Relaxed structures: Fm-3m TaC(100) on P63mc ZnO(10-10)

5 cells of TaC(100) on 3 of ZnO(10-10), with [011] along [1-210]; the film is strained by +2.6% and −0.9% in the plane and +0.0% along its normal. The learned potential PET-MAD placed the film on the substrate, for up to three pairs of terminations. DFT then relaxed up to 6 Å on each side of the interface, with the rest of the substrate held and the rest of the film rigid, and the same atoms of each slab alone.

The interface (30 C, 48 O, 30 Ta and 48 Zn atoms), relaxed in r2SCAN+rVV10:
156
Lattice="3.232 0 0 0 15.6056 0 0 0 48" pbc="T T F"
O 1.613 3.217 7.066
O 1.613 8.418 7.066
O 1.613 13.62 7.066
Zn 1.609 5.027 7.39
Zn 1.609 10.229 7.39
Zn 1.609 15.431 7.39
Zn 3.229 2.608 7.868
Zn 3.229 7.809 7.868
Zn 3.229 13.011 7.868
O 3.225 0.644 7.995
O 3.225 5.846 7.995
O 3.225 11.047 7.995
O 3.231 3.235 9.825
O 3.231 8.436 9.825
O 3.231 13.638 9.825
Zn 3.231 5.194 9.897
Zn 3.231 10.396 9.897
Zn 3.231 15.598 9.897
Zn 1.615 2.624 10.742
Zn 1.615 7.826 10.742
Zn 1.615 13.028 10.742
O 1.615 0.644 10.774
O 1.615 5.846 10.774
O 1.615 11.048 10.774
Zn 1.616 0.002 12.628
O 1.616 3.228 12.628
Zn 1.616 5.204 12.628
O 1.616 8.43 12.628
Zn 1.616 10.406 12.628
O 1.616 13.632 12.628
O 0 0.627 13.561
Zn 0 2.603 13.561
O 0 5.829 13.561
Zn 0 7.805 13.561
O 0 11.031 13.561
Zn 0 13.007 13.561
Zn 0 0.002 15.427
O 0 3.228 15.427
Zn 0 5.204 15.427
O 0 8.43 15.427
Zn 0 10.406 15.427
O 0 13.632 15.427
O 1.616 0.627 16.36
Zn 1.616 2.603 16.36
O 1.616 5.829 16.36
Zn 1.616 7.805 16.36
O 1.616 11.031 16.36
Zn 1.616 13.007 16.36
Zn 1.616 0.002 18.226
O 1.616 3.228 18.226
Zn 1.616 5.204 18.226
O 1.616 8.43 18.226
Zn 1.616 10.406 18.226
O 1.616 13.632 18.226
O 0 0.627 19.159
Zn 0 2.603 19.159
O 0 5.829 19.159
Zn 0 7.805 19.159
O 0 11.031 19.159
Zn 0 13.007 19.159
Zn 0 0.002 21.025
O 0 3.228 21.025
Zn 0 5.204 21.025
O 0 8.43 21.025
Zn 0 10.406 21.025
O 0 13.632 21.025
O 1.616 0.627 21.958
Zn 1.616 2.603 21.958
O 1.616 5.829 21.958
Zn 1.616 7.805 21.958
O 1.616 11.031 21.958
Zn 1.616 13.007 21.958
O 1.627 3.308 23.789
O 1.654 8.4 23.844
Zn 1.606 10.38 23.842
O 1.649 13.626 23.796
Zn 1.606 15.582 23.791
Zn 1.602 5.292 23.859
Zn 0.012 2.651 24.638
Zn 0.032 12.915 24.647
O 3.222 0.679 24.683
Zn 0.04 7.842 24.809
O 3.218 10.967 24.822
O 3.214 5.845 24.88
O 0.125 13.664 26.422
Zn 3.204 15.591 26.481
O 0.055 3.09 26.569
Zn 3.165 5.066 26.727
O 0.148 8.564 26.68
Zn 3.181 10.592 26.805
Zn 1.688 2.282 27.347
Zn 1.759 13.362 27.44
Zn 1.787 7.748 27.451
O 1.574 0.268 27.558
O 1.534 5.807 27.621
O 1.547 11.409 27.64
C 2.987 13.632 29.589
C 2.999 7.416 29.721
Ta 1.441 15.321 29.741
C 3.03 1.211 29.797
C 3.014 4.273 29.78
Ta 1.409 5.821 29.782
C 3.023 10.454 29.825
Ta 1.411 11.936 29.772
Ta 1.371 2.774 30.007
Ta 1.374 8.938 29.997
Ta 3.024 13.638 31.914
C 1.399 15.184 31.934
Ta 3 1.109 32.039
C 1.394 2.722 32.045
C 1.395 5.842 31.997
Ta 3.01 7.325 32.048
C 1.389 8.939 32.034
C 1.392 12.093 31.956
Ta 3.005 4.357 32.068
Ta 2.991 10.564 32.06
Ta 1.407 2.694 34.224
Ta 1.383 5.833 34.212
C 3.008 7.404 34.248
Ta 1.401 8.981 34.218
Ta 1.39 12.064 34.175
C 3.009 13.64 34.204
Ta 1.389 15.209 34.171
C 3.014 1.15 34.251
C 3.01 4.265 34.262
C 3.015 10.518 34.26
Ta 3.011 1.152 36.451
C 1.395 2.712 36.451
Ta 3.011 4.273 36.451
C 1.395 5.833 36.451
Ta 3.011 7.394 36.451
C 1.395 8.954 36.451
Ta 3.011 10.515 36.451
C 1.395 12.075 36.451
Ta 3.011 13.636 36.451
C 1.395 15.197 36.451
Ta 1.396 2.712 38.618
Ta 1.396 5.833 38.618
Ta 1.396 8.954 38.618
Ta 1.396 12.075 38.618
Ta 1.396 15.196 38.618
C 3.012 1.152 38.695
C 3.012 4.273 38.695
C 3.012 7.394 38.695
C 3.012 10.515 38.695
C 3.012 13.636 38.695
Ta 3.015 1.155 40.748
Ta 3.015 4.277 40.748
Ta 3.015 7.398 40.748
Ta 3.015 10.519 40.748
Ta 3.015 13.64 40.748
C 1.398 2.715 40.964
C 1.398 5.836 40.964
C 1.398 8.957 40.964
C 1.398 12.078 40.964
C 1.398 15.199 40.964

The strained slab of Fm-3m TaC(100) alone (30 C and 30 Ta atoms), relaxed in r2SCAN+rVV10:
60
Lattice="3.232 0 0 0 15.6056 0 0 0 25.6" pbc="T T F"
C 3.017 1.147 7.182
C 3.017 4.268 7.182
C 3.017 7.389 7.182
C 3.017 10.51 7.182
C 3.017 13.632 7.182
Ta 1.401 2.708 7.383
Ta 1.401 5.829 7.383
Ta 1.401 8.95 7.383
Ta 1.401 12.071 7.383
Ta 1.401 15.192 7.383
C 1.401 2.708 9.446
C 1.401 5.829 9.446
C 1.401 8.95 9.446
C 1.401 12.071 9.446
C 1.401 15.192 9.446
Ta 3.017 1.147 9.505
Ta 3.017 4.268 9.505
Ta 3.017 7.389 9.505
Ta 3.017 10.511 9.505
Ta 3.017 13.632 9.505
C 3.017 1.149 11.706
Ta 1.401 2.71 11.652
C 3.017 4.27 11.706
Ta 1.401 5.831 11.652
C 3.017 7.391 11.706
Ta 1.401 8.952 11.652
C 3.017 10.513 11.706
Ta 1.401 12.073 11.652
C 3.017 13.634 11.706
Ta 1.401 15.194 11.652
Ta 3.017 1.147 13.907
C 1.401 2.708 13.907
Ta 3.017 4.269 13.907
C 1.401 5.829 13.907
Ta 3.017 7.39 13.907
C 1.401 8.95 13.907
Ta 3.017 10.511 13.907
C 1.401 12.071 13.907
Ta 3.017 13.632 13.907
C 1.401 15.192 13.907
Ta 1.401 2.708 16.075
Ta 1.401 5.829 16.075
Ta 1.401 8.95 16.075
Ta 1.401 12.071 16.075
Ta 1.401 15.192 16.075
C 3.018 1.147 16.151
C 3.018 4.269 16.151
C 3.018 7.39 16.151
C 3.018 10.511 16.151
C 3.018 13.632 16.151
Ta 3.021 1.151 18.204
Ta 3.021 4.272 18.204
Ta 3.021 7.394 18.204
Ta 3.021 10.515 18.204
Ta 3.021 13.636 18.204
C 1.404 2.711 18.42
C 1.404 5.832 18.42
C 1.404 8.953 18.42
C 1.404 12.074 18.42
C 1.404 15.195 18.42
